Relaxed structures: Fm-3m Cu(100) on R-3c PrAlO3(01-12)

9 cells of Cu(100) on 2 of PrAlO3(01-12), with [01-1] along [2-201]; the film is strained by −0.4% and −1.0% in the plane and +0.9% along its normal. The learned potential PET-MAD placed the film on the substrate, for up to three pairs of terminations. DFT then relaxed up to 6 Å on each side of the interface, with the rest of the substrate held and the rest of the film rigid, and the same atoms of each slab alone.

The interface (Al20Cu63O60Pr20), relaxed in r2SCAN+rVV10:
163
Lattice="5.3025 5.3346 0 -5.3025 5.3346 0 0 0 44.8" pbc="T T F"
O -0.104 0.332 6.629
O -0.104 5.667 6.629
Pr -0.103 2.436 6.897
Pr -0.103 7.771 6.897
O -1.435 3.912 8.402
O 1.192 3.883 8.41
O 3.867 3.912 8.402
Al -0.11 5.255 8.422
Al 5.193 5.255 8.422
O 1.192 9.218 8.41
O 1.236 1.383 8.68
O -1.42 6.742 8.685
O 1.236 6.718 8.68
O 3.883 6.742 8.685
Al 2.546 2.708 8.757
Al 2.546 8.043 8.757
O -0.092 5.147 10.413
Pr -2.772 5.374 10.373
Pr 2.531 5.374 10.373
O -0.092 10.481 10.413
Pr -0.116 2.67 10.493
O -2.746 2.874 10.532
O 2.556 2.874 10.532
Pr -0.116 8.005 10.493
O 1.146 1.42 12.22
O -1.51 6.565 12.208
O 3.792 6.565 12.208
O 1.146 6.755 12.22
Al 2.554 2.667 12.366
Al -0.097 5.335 12.366
Al 5.206 5.335 12.366
Al 2.554 8.002 12.366
O -1.312 3.891 12.521
O -3.963 4.111 12.521
O 1.34 4.111 12.521
O -1.312 9.226 12.521
O -0.081 0.22 14.246
Pr -0.081 2.667 14.246
Pr -2.732 5.335 14.246
Pr 2.57 5.335 14.246
O -0.081 5.555 14.246
O -2.732 7.782 14.246
O 2.57 7.782 14.246
Pr -0.081 8.002 14.246
O 1.15 3.891 15.972
O -1.501 4.111 15.972
O 3.801 4.111 15.972
O 1.15 9.226 15.972
Al 2.587 2.667 16.127
Al -0.065 5.335 16.127
Al 5.238 5.335 16.127
Al 2.587 8.002 16.127
O -1.279 1.444 16.282
O -3.931 6.558 16.282
O 1.372 6.558 16.282
O -1.279 6.779 16.282
Pr -0.048 2.667 18.007
O -2.7 2.888 18.007
O 2.603 2.888 18.007
O -0.048 5.114 18.007
Pr -2.7 5.335 18.007
Pr 2.603 5.335 18.007
Pr -0.048 8.002 18.007
O -0.048 10.449 18.007
O 1.182 1.444 19.732
O -1.469 6.558 19.732
O 3.834 6.558 19.732
O 1.182 6.779 19.732
Al 2.62 2.672 19.862
Al -0.034 5.33 19.898
Al 5.269 5.33 19.898
Al 2.62 8.007 19.864
O -1.25 3.893 20.031
O -1.25 9.229 20.03
O -3.896 4.119 20.054
O 1.406 4.12 20.053
Pr -0.002 2.656 21.727
O -2.681 7.799 21.703
O 2.622 7.803 21.716
Pr 0 7.992 21.727
O -0.038 0.183 21.813
O -0.039 5.518 21.813
Pr -2.652 5.316 21.872
Pr 2.649 5.321 21.869
O 1.294 3.942 23.537
Al -2.666 7.976 23.472
Al 2.636 7.975 23.495
O -1.349 3.964 23.563
O -1.355 9.298 23.551
O 1.289 9.277 23.55
O -1.327 6.756 23.748
Al -0.014 0.036 23.777
O -1.318 1.423 23.76
O 1.325 1.392 23.757
Al -0.019 5.37 23.777
O 1.315 6.728 23.768
Pr 0.003 2.728 25.229
Pr -0.029 8.064 25.229
O -0.014 5.183 25.681
O -0.022 10.518 25.681
Cu 0.959 5.987 27.337
Cu 4.301 5.988 27.336
Cu -4.311 4.502 27.407
Cu -1.036 4.502 27.405
Cu 2.631 7.903 27.465
Cu 2.63 4.142 27.566
Cu -2.674 6.343 27.574
Cu 0.817 2.562 27.835
Cu -0.862 7.895 27.832
Cu -2.673 4.405 29.247
Cu 2.63 6.074 29.208
Cu -1.001 2.57 29.283
Cu 0.825 4.391 29.341
Cu 0.956 7.904 29.281
Cu -0.869 9.725 29.34
Cu -4.475 6.097 29.361
Cu -0.873 6.097 29.36
Cu -2.673 7.915 29.453
Cu 0.823 2.579 31.12
Cu -0.93 4.341 31.119
Cu 2.629 4.365 31.127
Cu -2.674 6.127 31.136
Cu 0.889 6.143 31.116
Cu 4.368 6.143 31.116
Cu -0.868 7.913 31.119
Cu 2.629 7.908 31.104
Cu 0.885 9.675 31.119
Cu -0.906 2.576 32.93
Cu -2.674 4.354 32.93
Cu 0.861 4.354 32.93
Cu -4.441 6.133 32.93
Cu -0.906 6.133 32.93
Cu 2.629 6.133 32.93
Cu -2.674 7.911 32.93
Cu 0.861 7.911 32.93
Cu -0.906 9.689 32.93
Cu 0.861 2.577 34.7
Cu -0.906 4.356 34.7
Cu 2.629 4.356 34.7
Cu -2.674 6.134 34.7
Cu 0.861 6.134 34.7
Cu 4.396 6.134 34.7
Cu -0.906 7.912 34.7
Cu 2.629 7.912 34.7
Cu 0.861 9.69 34.7
Cu -0.909 2.575 36.492
Cu -2.676 4.354 36.492
Cu 0.859 4.354 36.492
Cu -4.444 6.132 36.492
Cu -0.909 6.132 36.492
Cu 2.626 6.132 36.492
Cu -2.676 7.91 36.492
Cu 0.859 7.91 36.492
Cu -0.909 9.688 36.492
Cu 0.859 2.575 38.226
Cu -0.909 4.353 38.226
Cu 2.626 4.353 38.226
Cu -2.676 6.131 38.226
Cu 0.859 6.131 38.226
Cu 4.393 6.131 38.226
Cu -0.909 7.909 38.226
Cu 2.626 7.909 38.226
Cu 0.859 9.688 38.226

The strained slab of Fm-3m Cu(100) alone (Cu63), relaxed in r2SCAN+rVV10:
63
Lattice="5.3025 5.3346 0 -5.3025 5.3346 0 0 0 24" pbc="T T F"
Cu 0.86 2.59 6.646
Cu -0.908 4.368 6.646
Cu 2.628 4.368 6.646
Cu -2.675 6.146 6.646
Cu 0.86 6.146 6.646
Cu 4.395 6.146 6.646
Cu -0.906 7.924 6.645
Cu 2.628 7.924 6.646
Cu 0.861 9.703 6.646
Cu -0.907 2.59 8.39
Cu -2.675 4.368 8.39
Cu 0.86 4.368 8.39
Cu -4.442 6.146 8.39
Cu -0.907 6.146 8.39
Cu 2.628 6.146 8.39
Cu -2.675 7.924 8.39
Cu 0.861 7.924 8.39
Cu -0.907 9.702 8.39
Cu 0.86 2.59 10.188
Cu -0.907 4.368 10.188
Cu 2.628 4.368 10.188
Cu -2.674 6.146 10.188
Cu 0.861 6.146 10.188
Cu 4.396 6.146 10.188
Cu -0.907 7.924 10.188
Cu 2.628 7.924 10.188
Cu 0.861 9.703 10.188
Cu -0.907 2.59 12
Cu -2.674 4.368 12
Cu 0.861 4.368 12
Cu -4.441 6.146 12
Cu -0.907 6.146 12
Cu 2.628 6.146 12
Cu -2.674 7.924 12
Cu 0.861 7.924 12
Cu -0.907 9.703 12
Cu 0.861 2.591 13.771
Cu -0.907 4.369 13.771
Cu 2.628 4.369 13.771
Cu -2.674 6.147 13.771
Cu 0.861 6.147 13.771
Cu 4.396 6.147 13.771
Cu -0.907 7.925 13.771
Cu 2.628 7.925 13.771
Cu 0.861 9.704 13.771
Cu -0.909 2.589 15.563
Cu -2.677 4.367 15.563
Cu 0.858 4.367 15.563
Cu -4.444 6.145 15.563
Cu -0.909 6.145 15.563
Cu 2.626 6.145 15.563
Cu -2.677 7.923 15.563
Cu 0.858 7.923 15.563
Cu -0.909 9.702 15.563
Cu 0.858 2.588 17.297
Cu -0.909 4.366 17.297
Cu 2.626 4.366 17.297
Cu -2.677 6.144 17.297
Cu 0.858 6.144 17.297
Cu 4.393 6.144 17.297
Cu -0.909 7.923 17.297
Cu 2.625 7.923 17.297
Cu 0.858 9.701 17.297
